Relaxed structures: amorphous C70Si30 at 2.154 g/cm³

A learned potential made each cell by melting and quenching, and DFT then relaxed it at 0 K.

A cell of the glass, at a fixed density (C70Si30), relaxed in r2SCAN+rVV10:
100
Lattice="10.9075 0 0 0 10.9075 0 0 0 10.9075" pbc="T T T"
C 3.236 2.727 0.054
C 6.277 3.544 0.229
C 3.596 8.416 0.185
C 4.295 1.899 0.359
C 5.733 2.236 0.447
C 0.843 1.533 0.519
C 7.579 6.584 0.481
C 10.228 8.246 0.452
Si 5.9 10.385 0.473
C 6.648 1.161 0.736
C 1.86 2.487 0.683
C 9.228 0.654 0.82
C 7.515 3.925 0.838
Si 6.257 7.816 0.802
C 2.702 4.685 0.946
C 8.1 5.28 0.903
Si 3.739 0.229 1.024
C 7.985 1.47 0.973
C 10.371 1.662 1.024
C 8.346 2.818 1.173
C 9.746 2.897 1.349
C 9.471 5.312 1.344
C 1.839 3.657 1.527
Si 9.234 9.675 1.486
C 10.255 4.182 1.588
C 2.433 5.886 1.73
Si 10.408 6.89 1.785
C 0.68 4.404 2.15
C 1.069 5.864 2.081
Si 3.752 8.413 2.089
C 3.479 6.623 2.313
C 5.638 8.205 2.58
C 4.596 5.977 2.919
Si 2.61 10.254 3.029
Si 3.276 3.386 3.241
C 5.681 6.874 3.207
Si 7.171 9.116 3.288
C 4.668 4.631 3.359
Si 10.086 10.102 3.561
C 6.802 6.517 3.926
Si 9.67 7.584 3.901
Si 1.081 3.684 4.019
C 5.882 4.206 3.983
C 0.964 10.375 4.023
C 6.778 10.808 4.091
C 5.427 0.038 4.337
C 7.772 0.949 4.331
C 6.092 2.836 4.317
C 6.954 5.142 4.251
C 9.163 0.636 4.427
Si 4.621 1.762 4.393
C 7.716 7.62 4.376
C 7.396 2.328 4.555
Si 0.979 1.288 4.661
C 8.146 4.682 4.791
Si 3.99 9.843 4.796
C 8.401 3.299 4.89
C 10.086 1.595 4.961
C 9.724 2.93 5.231
Si 9.645 5.667 5.261
Si 0.76 8.834 5.252
C 10.735 4.085 5.469
C 3.574 8.095 5.529
C 2.255 7.768 5.731
Si 2.868 1.53 6.061
Si 7.684 7.546 6.377
C 3.37 10.757 6.357
C 9.294 6.689 6.788
Si 4.525 7.544 7.022
Si 8.37 9.738 6.975
Si 10.261 8.343 7.139
C 6.189 6.741 7.205
Si 0.45 4.699 7.292
C 4.033 10.121 7.266
Si 1.769 6.741 7.428
C 2.431 2.557 7.459
C 1.613 3.407 7.808
C 4.701 9.212 7.889
C 3.488 6.371 8.005
C 5.913 5.835 8.229
C 0.664 7.894 8.346
Si 9.41 5.683 8.38
C 7.997 4.412 8.718
C 4.426 5.661 8.703
C 8.435 3.101 8.99
C 6.687 4.856 8.987
C 8.869 1.941 9.1
Si 8.005 9.293 9.183
Si 5.681 9.264 9.386
Si 9.306 0.305 9.82
C 4.464 4.745 9.86
Si 0.685 8.776 9.911
C 0.15 10.572 9.871
C 5.773 4.344 10.03
Si 8.886 7.356 10.262
C 1.091 0.299 10.643
C 4.828 8.097 10.58
C 2.422 9.143 10.595
C 3.438 4.207 10.795
C 2.357 10.488 10.893

A cell of the glass, at a fixed density (C70Si30), relaxed in r2SCAN+rVV10:
100
Lattice="10.9075 0 0 0 10.9075 0 0 0 10.9075" pbc="T T T"
C 2.591 5.817 0.147
Si 0.509 8.502 0.061
C 3.882 9.789 0.344
Si 9.317 0.345 0.434
C 6.888 9.614 0.386
C 10.442 1.893 0.505
C 5.662 2.305 0.472
C 3.455 6.894 0.546
C 9.704 7.955 0.467
Si 3.521 0.678 0.586
Si 7.123 3.49 0.735
C 1.368 3.869 0.903
C 4.723 6.59 1.029
Si 2.707 8.513 1.025
C 2.371 4.803 1.114
C 5.197 5.194 1.144
Si 8.497 9.076 1.244
C 4.984 1.529 1.382
Si 5.323 9.393 1.389
Si 8.902 2.385 1.53
C 2.075 0.863 1.648
C 5.554 7.597 1.564
Si 0.914 2.262 1.728
C 6.554 4.953 1.739
C 6.7 7.305 2.228
Si 3.702 4.829 2.437
C 7.212 5.977 2.42
C 1.908 0.219 2.882
C 7.584 8.349 2.881
C 2.668 8.622 2.945
Si 4.842 1.921 3.134
C 5.59 9.921 3.093
C 8.305 6.119 3.4
C 0.503 2.089 3.532
C 3.974 3.368 3.473
C 6.81 9.443 3.548
C 2.219 9.861 3.504
C 3.652 6.256 3.716
Si 8.935 3.288 3.759
C 8.388 7.508 3.79
C 1.262 1.018 3.923
C 3.047 7.62 3.88
C 9.009 5.125 4.079
C 10.611 2.879 4.348
Si 5.47 0.184 4.553
C 4.309 5.785 4.843
C 7.113 10.153 4.754
C 1.967 10.035 4.915
C 8.972 7.86 4.994
Si 4.461 4.001 5.079
C 1.381 0.415 5.192
C 9.86 5.531 5.173
Si 7.312 2.281 5.303
C 2.982 7.948 5.292
C 9.74 6.86 5.612
C 0.079 3.299 5.663
C 2.386 9.081 5.82
C 7.972 10.088 5.799
C 6.012 3.41 5.932
C 8.88 9.008 5.949
C 10.677 4.674 6.011
Si 4.09 6.901 6.259
C 1.17 1.04 6.418
C 0.672 2.401 6.602
C 10.257 7.387 6.833
Si 4.954 0.077 6.903
Si 7.416 0.608 7.034
C 9.618 8.669 7.1
C 0.329 5.235 7.203
C 5.626 3.456 7.25
Si 3.724 3.698 7.311
C 0.21 6.629 7.6
Si 2.444 9.468 7.636
C 1.712 0.402 7.693
C 0.68 2.912 7.935
Si 3.367 1.451 8.023
Si 5.236 7.756 8.049
C 4.3 9.511 8.039
C 0.746 4.298 8.169
C 9.472 9.154 8.509
Si 6.503 2.723 8.692
Si 3.76 5.674 8.698
C 0.706 0.646 8.787
Si 1.295 7.48 8.904
C 0.436 2.004 9.022
Si 8.171 10.538 9.021
C 8.303 6.307 9.207
C 1.132 4.683 9.476
C 7.711 5.27 9.509
Si 10.732 10.21 9.575
C 2.011 5.817 9.728
Si 9.266 7.685 9.666
Si 4.774 10.294 9.664
C 4.088 1.25 9.758
C 6.981 4.155 9.868
C 5.16 2.299 9.995
C 6.648 10.066 10.028
C 0.064 2.586 10.251
Si 5.061 4.357 10.257
C 0.774 3.811 10.516

A cell of the glass, at a fixed density (C70Si30), relaxed in r2SCAN+rVV10:
100
Lattice="10.9075 0 0 0 10.9075 0 0 0 10.9075" pbc="T T T"
Si 1.037 2.487 0.141
C 0.301 6.615 0.12
Si 8.548 1.909 0.258
C 0.278 4.183 0.34
C 9.066 5.333 0.368
Si 3.279 4.968 0.641
C 5.699 0.985 0.766
Si 6.463 3.985 0.802
C 4.205 9.938 0.993
C 6.82 1.918 1.079
C 2.954 7.831 1.054
C 9.901 4.389 1.193
Si 0.694 0.103 1.637
C 4.963 0.089 1.627
C 9.199 3.067 1.568
C 2.777 6.482 1.729
C 3.786 8.739 1.716
C 1.19 1.824 1.915
Si 0.887 6.69 2.026
Si 7.516 2.979 2.478
Si 3.42 3.478 2.571
Si 10.309 2.217 2.796
C 2.254 2.058 2.987
Si 10.425 5.11 2.976
C 4.792 0.276 3.142
C 4.187 8.46 3.086
C 3.173 6.271 3.176
C 1.2 10.285 3.25
Si 0.58 8.541 3.422
Si 2.908 0.308 3.675
C 3.04 4.948 3.696
Si 4.974 2.079 3.866
C 10.845 3.587 3.944
C 3.662 7.401 3.895
C 9.125 6.038 4.031
Si 5.333 9.534 4.046
C 9.603 1.134 4.295
Si 9.326 7.854 4.345
Si 1.597 2.983 4.534
C 8.356 0.386 4.645
Si 7.035 2.782 4.662
Si 7.67 9.508 4.744
Si 0.295 0.189 4.801
C 8.518 5.157 4.79
C 2.564 4.575 4.983
C 10.873 8.451 5.171
C 7.349 1.094 5.286
Si 9.766 2.938 5.357
C 8.181 4.036 5.378
C 3.911 7.459 5.381
C 4.86 8.551 5.647
C 1.227 1.522 5.657
C 0.063 9.618 5.919
Si 2.771 0.58 6.066
C 2.48 5.385 6.132
Si 4.307 2.222 6.183
C 3.306 6.578 6.342
C 7.075 9.399 6.609
C 5.788 8.579 6.679
Si 6.877 0.408 6.934
Si 0.391 2.357 7.095
C 2.036 4.878 7.429
C 10.593 9.722 7.405
C 5.215 1.152 7.569
C 8.01 8.702 7.57
C 1.62 3.558 7.8
C 3.512 6.61 7.841
C 5.877 7.657 7.784
C 3.012 10.651 7.779
C 9.405 8.846 7.891
C 8.312 0.981 7.959
Si 10.088 0.548 8.143
C 7.26 7.701 8.242
C 4.209 0.249 8.298
C 4.84 6.852 8.33
C 0.878 9.301 8.369
C 2.572 5.73 8.491
C 2.212 9.746 8.624
Si 5.679 2.288 9.027
Si 7.958 2.388 8.965
C 9.885 8.088 8.957
C 7.832 6.865 9.233
C 0.344 8.346 9.254
Si 2.577 3.398 9.388
C 4.545 3.704 9.429
Si 5.413 5.432 9.353
C 4.502 0.076 9.708
C 9.138 7.154 9.685
C 7.165 5.762 9.791
C 2.793 9.285 9.914
C 2.251 5.177 9.958
C 5.386 0.971 10.299
C 0.994 7.733 10.324
Si 10.463 0.655 10.515
C 3.865 10.013 10.497
C 0.903 5.26 10.664
C 9.741 6.423 10.725
C 2.252 8.226 10.72
C 4.898 4.47 10.831
C 7.749 5.031 10.837
